Relaxed structures from a DFT study of these cases:
- HfCl4 adsorbed on amorphous Si2N2O with 1.7 NH2, 3.4 OH and 3.4 NH per nm²
- the reaction O-H* + HfCl4 → O-HfCl3* + HCl on amorphous Si2N2O with 1.7 NH2, 3.4 OH and 3.4 NH per nm²
- the reaction N-H* + HfCl4 → N-HfCl3* + HCl on amorphous Si2N2O with 1.7 NH2, 3.4 OH and 3.4 NH per nm²

They can include metastable forms and reference structures, such as a clean host or a free molecule. Learned potentials proposed many of the starting structures, and made any amorphous part.

A slab (H24N38O18Si35), relaxed in r2SCAN+rVV10 with the first 43 atoms held:
115
Lattice="10.922 0 0 0.0679 10.7905 0 0 0 30" pbc="T T F"
H 0.708 9.594 6
H 10.115 7.177 6.79
N 0.896 10.101 6.853
H 7.609 5.787 6.981
H 4.85 7.588 7.139
H 3.106 3.447 7.18
H 0.412 4.178 7.151
H 6.426 8.573 7.281
H 3.903 5.499 7.486
H 7.761 3.693 7.649
O 9.733 1.228 7.785
H 4.053 0.94 7.923
N 7.094 8.241 7.956
Si 10.594 10.637 7.956
N 2.712 3.195 8.079
Si 4.576 6.609 8.206
Si 7.427 6.565 8.23
Si 10.137 7.73 8.165
N 9.49 9.339 8.226
N 7.232 0.273 8.261
Si 1.631 9.395 8.302
H 3.095 9.39 8.338
N 7.762 3.069 8.437
Si 1.142 3.917 8.402
H 6.286 0.528 8.525
Si 8.35 1.501 8.583
N 0.922 7.84 8.628
Si 3.59 1.934 8.909
Si 7.85 9.495 8.861
N 6.018 6.035 9.082
N 8.939 6.819 9.06
N 0.775 10.541 9.269
N 3.588 7.161 9.469
O 0.424 2.97 9.571
N 1.164 5.246 9.554
Si 1.85 6.815 9.665
O 4.874 2.335 9.835
O 2.588 1.441 10.069
Si 8.107 3.356 10.133
N 8.503 1.684 10.305
N 9.365 4.446 10.44
Si 9.002 6.091 10.548
Si 0.161 4.258 10.594
Si 1.458 0.439 10.61
N 7.651 9.66 10.608
Si 6.164 5.467 10.73
N 6.688 3.83 10.952
Si 3.832 7.169 11.187
Si 7.766 0.538 11.255
Si 5.568 2.569 11.286
O 10.337 6.606 11.292
N 2.102 7.252 11.348
O 2.451 10.033 11.27
N 7.523 6.311 11.393
O 4.795 5.885 11.496
N 0.432 1.037 11.892
N 6.27 1.115 11.97
O 4.391 8.363 12.141
Si 1.808 8.778 12.068
N 0.138 9.107 12.076
O 4.589 3.366 12.283
N 0.412 4.017 12.326
Si 7.958 9.208 12.311
N 8.797 10.726 12.532
Si 10.424 7.64 12.554
Si 10.463 10.609 12.683
Si 0.829 2.417 12.873
Si 8.004 6.417 13.039
N 8.825 7.918 12.97
N 2.45 2.234 13.323
Si 5.92 0.177 13.441
N 6.626 9.335 13.398
Si 3.683 3.374 13.592
Si 10.733 5.074 13.716
N 0.359 6.743 13.711
N 2.315 8.67 13.72
Si 3.99 8.97 13.656
N 4.308 10.679 13.732
N 8.975 5.157 13.764
O 3.186 4.82 14.103
O 10.916 2.133 14.279
N 6.874 6.467 14.302
O 10.701 10.456 14.315
Si 3.251 1.124 14.391
O 6.593 0.973 14.717
Si 6.455 8.113 14.7
O 6.767 3.705 14.78
Si 1.381 7.664 14.78
N 4.375 2.414 14.862
Si 7.675 5.046 14.98
N 4.783 8.22 14.958
N 0.611 4.563 15.145
Si 0.342 0.849 15.224
Si 6.029 2.368 15.354
H 4.263 7.466 15.403
N 2.033 0.632 15.491
H 0.32 3.685 15.541
Si 2.246 4.998 15.458
H 10.777 9.062 15.559
N 2.358 6.664 15.783
O 0.54 8.484 15.92
O 7.41 8.521 15.967
H 7.584 9.463 16.057
H 2.292 10.599 16.054
H 3.383 3.378 16.407
O 10.459 0.906 16.632
N 8.058 5.159 16.618
O 2.805 4.103 16.697
H 2.201 6.897 16.758
N 6.329 2.307 17.029
H 8.618 5.928 16.952
H 8.208 4.312 17.144
H 0.046 1.115 17.416
H 6.212 1.436 17.522
H 6.047 3.084 17.607

A slab (Cl3H23HfN38O18Si35), relaxed in r2SCAN+rVV10 with the first 43 atoms held:
118
Lattice="10.922 0 0 0.0679 10.7905 0 0 0 30" pbc="T T F"
H 0.708 9.594 6
H 10.115 7.177 6.79
N 0.896 10.101 6.853
H 7.609 5.787 6.981
H 4.85 7.588 7.139
H 3.106 3.447 7.18
H 0.412 4.178 7.151
H 6.426 8.573 7.281
H 3.903 5.499 7.486
H 7.761 3.693 7.649
O 9.733 1.228 7.785
H 4.053 0.94 7.923
N 7.094 8.241 7.956
Si 10.594 10.637 7.956
N 2.712 3.195 8.079
Si 4.576 6.609 8.206
Si 7.427 6.565 8.23
Si 10.137 7.73 8.165
N 9.49 9.339 8.226
N 7.232 0.273 8.261
Si 1.631 9.395 8.302
H 3.095 9.39 8.338
N 7.762 3.069 8.437
Si 1.142 3.917 8.402
H 6.286 0.528 8.525
Si 8.35 1.501 8.583
N 0.922 7.84 8.628
Si 3.59 1.934 8.909
Si 7.85 9.495 8.861
N 6.018 6.035 9.082
N 8.939 6.819 9.06
N 0.775 10.541 9.269
N 3.588 7.161 9.469
O 0.424 2.97 9.571
N 1.164 5.246 9.554
Si 1.85 6.815 9.665
O 4.874 2.335 9.835
O 2.588 1.441 10.069
Si 8.107 3.356 10.133
N 8.503 1.684 10.305
N 9.365 4.446 10.44
Si 9.002 6.091 10.548
Si 0.161 4.258 10.594
Si 1.458 0.442 10.609
N 7.648 9.664 10.614
Si 6.157 5.464 10.724
N 6.685 3.829 10.957
Si 3.832 7.18 11.19
Si 7.764 0.544 11.262
Si 5.554 2.575 11.296
O 10.333 6.594 11.299
N 2.102 7.253 11.347
O 2.449 10.034 11.268
N 7.519 6.31 11.378
O 4.798 5.898 11.498
N 0.433 1.047 11.883
N 6.268 1.125 11.983
N 0.126 9.101 12.033
O 4.385 8.373 12.149
Si 1.799 8.779 12.062
O 4.581 3.391 12.292
N 0.411 4.011 12.33
Si 7.959 9.219 12.323
Si 10.421 7.644 12.547
N 8.802 10.732 12.538
Si 10.474 10.607 12.665
Si 0.832 2.408 12.891
Si 7.994 6.42 13.01
N 8.819 7.914 12.969
N 2.455 2.235 13.339
N 6.635 9.342 13.423
Si 5.922 0.193 13.464
Si 3.682 3.381 13.618
Si 10.749 5.075 13.701
N 0.353 6.746 13.702
N 2.295 8.68 13.715
Si 3.968 8.983 13.664
N 8.971 5.155 13.755
N 4.313 10.685 13.756
O 3.171 4.811 14.159
O 10.91 2.117 14.292
N 6.841 6.442 14.26
O 10.784 10.425 14.265
Si 3.258 1.137 14.423
O 6.625 0.999 14.723
Si 6.425 8.098 14.69
N 4.423 2.413 14.834
Si 1.361 7.679 14.783
Si 7.724 5.122 14.976
N 4.765 8.218 14.955
Si 0.34 0.818 15.235
O 6.929 3.708 15.192
N 0.571 4.574 15.157
H 4.247 7.478 15.427
N 2.035 0.663 15.515
Si 6.006 2.323 15.452
H 0.312 3.67 15.522
Si 2.206 5.012 15.499
H 10.737 9.063 15.591
N 2.339 6.686 15.782
O 0.487 8.456 15.922
O 7.404 8.381 15.978
H 7.533 9.297 16.243
H 2.32 10.787 16.247
O 10.414 0.687 16.589
N 8.27 5.496 16.611
H 9.277 5.368 16.716
O 2.602 4.094 16.769
H 8.058 6.478 16.808
H 2.191 6.928 16.757
N 6.173 2.3 17.142
H 3.497 4.194 17.116
H 10.199 1.435 17.165
Cl 5.385 5.612 17.416
H 5.741 1.585 17.712
Hf 7.092 3.933 17.877
Cl 9.391 3.17 18.122
Cl 6.653 3.868 20.153

A slab (Cl4H24HfN38O18Si35), relaxed in r2SCAN+rVV10 with the first 43 atoms held:
120
Lattice="10.922 0 0 0.0679 10.7905 0 0 0 30" pbc="T T F"
H 0.708 9.594 6
H 10.115 7.177 6.79
N 0.896 10.101 6.853
H 7.609 5.787 6.981
H 4.85 7.588 7.139
H 3.106 3.447 7.18
H 0.412 4.178 7.151
H 6.426 8.573 7.281
H 3.903 5.499 7.486
H 7.761 3.693 7.649
O 9.733 1.228 7.785
H 4.053 0.94 7.923
N 7.094 8.241 7.956
Si 10.594 10.637 7.956
N 2.712 3.195 8.079
Si 4.576 6.609 8.206
Si 7.427 6.565 8.23
Si 10.137 7.73 8.165
N 9.49 9.339 8.226
N 7.232 0.273 8.261
Si 1.631 9.395 8.302
H 3.095 9.39 8.338
N 7.762 3.069 8.437
Si 1.142 3.917 8.402
H 6.286 0.528 8.525
Si 8.35 1.501 8.583
N 0.922 7.84 8.628
Si 3.59 1.934 8.909
Si 7.85 9.495 8.861
N 6.018 6.035 9.082
N 8.939 6.819 9.06
N 0.775 10.541 9.269
N 3.588 7.161 9.469
O 0.424 2.97 9.571
N 1.164 5.246 9.554
Si 1.85 6.815 9.665
O 4.874 2.335 9.835
O 2.588 1.441 10.069
Si 8.107 3.356 10.133
N 8.503 1.684 10.305
N 9.365 4.446 10.44
Si 9.002 6.091 10.548
Si 0.161 4.258 10.594
Si 1.457 0.44 10.608
N 7.656 9.658 10.61
Si 6.16 5.468 10.73
N 6.685 3.83 10.956
Si 3.829 7.179 11.187
Si 7.764 0.539 11.256
Si 5.562 2.566 11.295
O 10.335 6.602 11.295
N 2.097 7.257 11.345
O 2.451 10.036 11.267
N 7.523 6.317 11.391
O 4.798 5.897 11.503
N 0.429 1.038 11.885
N 6.264 1.106 11.97
O 4.374 8.386 12.129
Si 1.806 8.785 12.067
N 0.134 9.112 12.066
O 4.597 3.36 12.313
N 0.432 4.009 12.321
Si 7.963 9.215 12.318
Si 10.438 7.643 12.55
N 8.796 10.732 12.536
Si 10.464 10.615 12.688
Si 0.842 2.402 12.874
Si 8.028 6.438 13.019
N 8.841 7.928 12.976
N 2.459 2.21 13.331
N 6.63 9.32 13.402
Si 5.922 0.169 13.456
Si 3.677 3.361 13.619
N 8.996 5.144 13.724
Si 10.771 5.069 13.69
N 0.367 6.736 13.701
N 2.293 8.682 13.72
Si 3.967 8.973 13.655
N 4.312 10.675 13.762
O 3.159 4.799 14.127
O 10.914 2.138 14.271
N 6.914 6.449 14.306
O 10.717 10.468 14.312
Si 3.243 1.112 14.434
O 6.607 0.996 14.702
O 6.729 3.701 14.703
Si 6.425 8.099 14.694
Si 7.674 4.99 14.845
Si 1.362 7.678 14.792
N 4.363 2.41 14.905
N 4.76 8.163 14.906
N 0.577 4.567 15.164
Si 0.321 0.862 15.258
Si 6.016 2.361 15.358
H 0.403 3.605 15.42
H 4.245 7.443 15.407
N 2.013 0.673 15.527
Si 2.229 5.012 15.491
H 10.733 9.073 15.507
N 2.327 6.676 15.789
O 0.462 8.472 15.892
O 7.292 8.544 15.992
H 2.232 0.06 16.306
H 3.311 3.365 16.482
H 9.409 4.679 16.462
N 8.39 4.798 16.523
O 10.513 1.031 16.672
O 2.76 4.121 16.732
H 2.295 6.945 16.767
H 7.961 3.947 16.942
H 9.749 0.523 16.983
N 6.438 2.421 17.013
H 8.217 5.576 17.181
H 6.711 1.551 17.462
Cl 5.764 6.295 17.543
H 5.847 2.954 17.64
Hf 6.984 8.446 17.877
Cl 8.229 10.492 18.338
Cl 4.956 9.477 18.537
Cl 8.725 7.131 18.871
